Relaxed crystal structures

CsNi4CuSnS2 (P4/mmm), relaxed in r2SCAN+rVV10:
{"group": "P4/mmm", "cell": {"a": 3.834, "c": 10.187}, "sites": [["Sn", "1a", 0, 0, 0], ["Cu", "1c", 0.5, 0.5, 0], ["Ni", "4i", 0, 0.5, 0.1718], ["S", "2h", 0.5, 0.5, 0.2813], ["Cs", "1b", 0, 0, 0.5]]}

K2Ni4CuSn3 (I4/mmm), relaxed in r2SCAN+rVV10:
{"group": "I4/mmm", "cell": {"a": 3.793, "c": 31.597}, "sites": [["Sn", "2a", 0, 0, 0], ["Cu", "2b", 0, 0, 0.5], ["Ni", "8g", 0, 0.5, 0.0552], ["Sn", "4e", 0, 0, 0.3912], ["K", "4e", 0, 0, 0.1809]]}

Na2Ni4CuSn3 (I4/mmm), relaxed in r2SCAN+rVV10:
{"group": "I4/mmm", "cell": {"a": 4.086, "c": 20.886}, "sites": [["Sn", "2a", 0, 0, 0], ["Cu", "2b", 0, 0, 0.5], ["Ni", "8g", 0, 0.5, 0.0727], ["Sn", "4e", 0, 0, 0.3547], ["Na", "4e", 0, 0, 0.196]]}

K2Y3Cu4Sn4 (R-3m), relaxed in r2SCAN+rVV10:
{"group": "R-3m", "cell": {"a": 4.508, "c": 59.993}, "sites": [["Y", "3a", 0, 0, 0], ["Y", "6c", 0, 0, 0.062], ["K", "6c", 0, 0, 0.1305], ["Sn", "6c", 0, 0, 0.364], ["Cu", "6c", 0, 0, 0.6964], ["Cu", "6c", 0, 0, 0.4189], ["Sn", "6c", 0, 0, 0.7579]]}

K2Ca2YCu4Sn4 (R-3m), relaxed in r2SCAN+rVV10:
{"group": "R-3m", "cell": {"a": 4.509, "c": 61.818}, "sites": [["Y", "3a", 0, 0, 0], ["Ca", "6c", 0, 0, 0.0611], ["K", "6c", 0, 0, 0.1308], ["Sn", "6c", 0, 0, 0.3616], ["Cu", "6c", 0, 0, 0.6913], ["Cu", "6c", 0, 0, 0.4228], ["Sn", "6c", 0, 0, 0.7597]]}

Na2Sc3Cu4Sn4 (R-3m), relaxed in r2SCAN+rVV10:
{"group": "R-3m", "cell": {"a": 4.43, "c": 46.509}, "sites": [["Sc", "3a", 0, 0, 0], ["Sc", "6c", 0, 0, 0.073], ["Na", "6c", 0, 0, 0.1465], ["Sn", "6c", 0, 0, 0.3701], ["Cu", "6c", 0, 0, 0.6937], ["Cu", "6c", 0, 0, 0.4309], ["Sn", "6c", 0, 0, 0.7763]]}

KNa2Sc4Cu5Sn5 (P3m1), relaxed in r2SCAN+rVV10:
{"group": "P3m1", "cell": {"a": 4.404, "c": 23.848}, "sites": [["Na", "1a", 0, 0, 0], ["Sn", "1b", "1/3", "2/3", 0.0794], ["Cu", "1c", "2/3", "1/3", 0.0886], ["Sc", "1a", 0, 0, 0.1458], ["Cu", "1b", "1/3", "2/3", 0.1979], ["Sn", "1c", "2/3", "1/3", 0.2226], ["Sc", "1a", 0, 0, 0.2892], ["Cu", "1c", "2/3", "1/3", 0.3373], ["Sn", "1b", "1/3", "2/3", 0.3657], ["Sc", "1a", 0, 0, 0.4322], ["Cu", "1b", "1/3", "2/3", 0.4798], ["Sn", "1c", "2/3", "1/3", 0.5089], ["Sc", "1a", 0, 0, 0.5773], ["Cu", "1c", "2/3", "1/3", 0.6237], ["Sn", "1b", "1/3", "2/3", 0.6495], ["Na", "1a", 0, 0, 0.7227], ["K", "1b", "1/3", "2/3", 0.855]]}

K2NaSc4Cu5Sn5 (P3m1), relaxed in r2SCAN+rVV10:
{"group": "P3m1", "cell": {"a": 4.41, "c": 25.863}, "sites": [["Na", "1a", 0, 0, 0.0034], ["Sn", "1b", "1/3", "2/3", 0.0745], ["Cu", "1c", "2/3", "1/3", 0.0873], ["Sc", "1a", 0, 0, 0.1407], ["Cu", "1b", "1/3", "2/3", 0.1794], ["Sn", "1c", "2/3", "1/3", 0.2119], ["Sc", "1b", "1/3", "2/3", 0.2814], ["Cu", "1c", "2/3", "1/3", 0.3153], ["Sn", "1a", 0, 0, 0.3491], ["Sc", "1c", "2/3", "1/3", 0.4188], ["Cu", "1a", 0, 0, 0.4517], ["Sn", "1b", "1/3", "2/3", 0.4864], ["Sc", "1a", 0, 0, 0.5547], ["Cu", "1b", "1/3", "2/3", 0.5921], ["Sn", "1c", "2/3", "1/3", 0.6157], ["K", "1a", 0, 0, 0.7075], ["K", "1c", "2/3", "1/3", 0.8659]]}

Cs2Sc5Cu6Sn6 (P3m1), relaxed in r2SCAN+rVV10:
{"group": "P3m1", "cell": {"a": 4.408, "c": 28.237}, "sites": [["Cs", "1a", 0, 0, 0], ["Sn", "1b", "1/3", "2/3", 0.0961], ["Cu", "1c", "2/3", "1/3", 0.1104], ["Sc", "1a", 0, 0, 0.1567], ["Cu", "1b", "1/3", "2/3", 0.192], ["Sn", "1c", "2/3", "1/3", 0.2223], ["Sc", "1b", "1/3", "2/3", 0.2856], ["Cu", "1c", "2/3", "1/3", 0.3169], ["Sn", "1a", 0, 0, 0.3479], ["Sc", "1c", "2/3", "1/3", 0.4114], ["Cu", "1a", 0, 0, 0.4424], ["Sn", "1b", "1/3", "2/3", 0.4734], ["Sc", "1a", 0, 0, 0.5372], ["Cu", "1b", "1/3", "2/3", 0.5674], ["Sn", "1c", "2/3", "1/3", 0.5993], ["Sc", "1b", "1/3", "2/3", 0.6617], ["Cu", "1c", "2/3", "1/3", 0.6958], ["Sn", "1a", 0, 0, 0.7178], ["Cs", "1b", "1/3", "2/3", 0.8143]]}

CsNaZr5Ni4Cu2Sn6 (P3m1), relaxed in r2SCAN+rVV10:
{"group": "P3m1", "cell": {"a": 4.346, "c": 26.161}, "sites": [["Cs", "1a", 0, 0, 0.0027], ["Sn", "1b", "1/3", "2/3", 0.1077], ["Cu", "1c", "2/3", "1/3", 0.1213], ["Zr", "1a", 0, 0, 0.1756], ["Ni", "1b", "1/3", "2/3", 0.2117], ["Sn", "1c", "2/3", "1/3", 0.2435], ["Zr", "1b", "1/3", "2/3", 0.3106], ["Ni", "1c", "2/3", "1/3", 0.3443], ["Sn", "1a", 0, 0, 0.3771], ["Zr", "1c", "2/3", "1/3", 0.4442], ["Ni", "1a", 0, 0, 0.4779], ["Sn", "1b", "1/3", "2/3", 0.5106], ["Zr", "1a", 0, 0, 0.5778], ["Ni", "1b", "1/3", "2/3", 0.6116], ["Sn", "1c", "2/3", "1/3", 0.644], ["Zr", "1b", "1/3", "2/3", 0.711], ["Cu", "1c", "2/3", "1/3", 0.7487], ["Sn", "1a", 0, 0, 0.7794], ["Na", "1b", "1/3", "2/3", 0.8501]]}

KNa2Zr5Ni4Cu2Sn6 (P3m1), relaxed in r2SCAN:
{"group": "P3m1", "cell": {"a": 4.355, "c": 28.649}, "sites": [["Na", "1a", 0, 0, 0], ["Sn", "1b", "1/3", "2/3", 0.0682], ["Cu", "1c", "2/3", "1/3", 0.0762], ["Zr", "1a", 0, 0, 0.1293], ["Ni", "1b", "1/3", "2/3", 0.1631], ["Sn", "1c", "2/3", "1/3", 0.1919], ["Zr", "1b", "1/3", "2/3", 0.2535], ["Ni", "1c", "2/3", "1/3", 0.2844], ["Sn", "1a", 0, 0, 0.3146], ["Zr", "1c", "2/3", "1/3", 0.376], ["Ni", "1a", 0, 0, 0.407], ["Sn", "1b", "1/3", "2/3", 0.437], ["Zr", "1a", 0, 0, 0.4986], ["Ni", "1b", "1/3", "2/3", 0.5295], ["Sn", "1c", "2/3", "1/3", 0.5594], ["Zr", "1b", "1/3", "2/3", 0.6209], ["Cu", "1c", "2/3", "1/3", 0.6551], ["Sn", "1a", 0, 0, 0.6837], ["Na", "1b", "1/3", "2/3", 0.7494], ["K", "1c", "2/3", "1/3", 0.8739]]}

KNa2Zr5Ni4Cu2Sn6 (P3m1), relaxed in r2SCAN+rVV10:
{"group": "P3m1", "cell": {"a": 4.34, "c": 28.374}, "sites": [["Na", "1a", 0, 0, 0], ["Sn", "1b", "1/3", "2/3", 0.0683], ["Cu", "1c", "2/3", "1/3", 0.0774], ["Zr", "1a", 0, 0, 0.1301], ["Ni", "1b", "1/3", "2/3", 0.1641], ["Sn", "1c", "2/3", "1/3", 0.1931], ["Zr", "1b", "1/3", "2/3", 0.2551], ["Ni", "1c", "2/3", "1/3", 0.2862], ["Sn", "1a", 0, 0, 0.3166], ["Zr", "1c", "2/3", "1/3", 0.3784], ["Ni", "1a", 0, 0, 0.4096], ["Sn", "1b", "1/3", "2/3", 0.4398], ["Zr", "1a", 0, 0, 0.5018], ["Ni", "1b", "1/3", "2/3", 0.5329], ["Sn", "1c", "2/3", "1/3", 0.5631], ["Zr", "1b", "1/3", "2/3", 0.6249], ["Cu", "1c", "2/3", "1/3", 0.6594], ["Sn", "1a", 0, 0, 0.6882], ["Na", "1b", "1/3", "2/3", 0.7539], ["K", "1c", "2/3", "1/3", 0.8758]]}
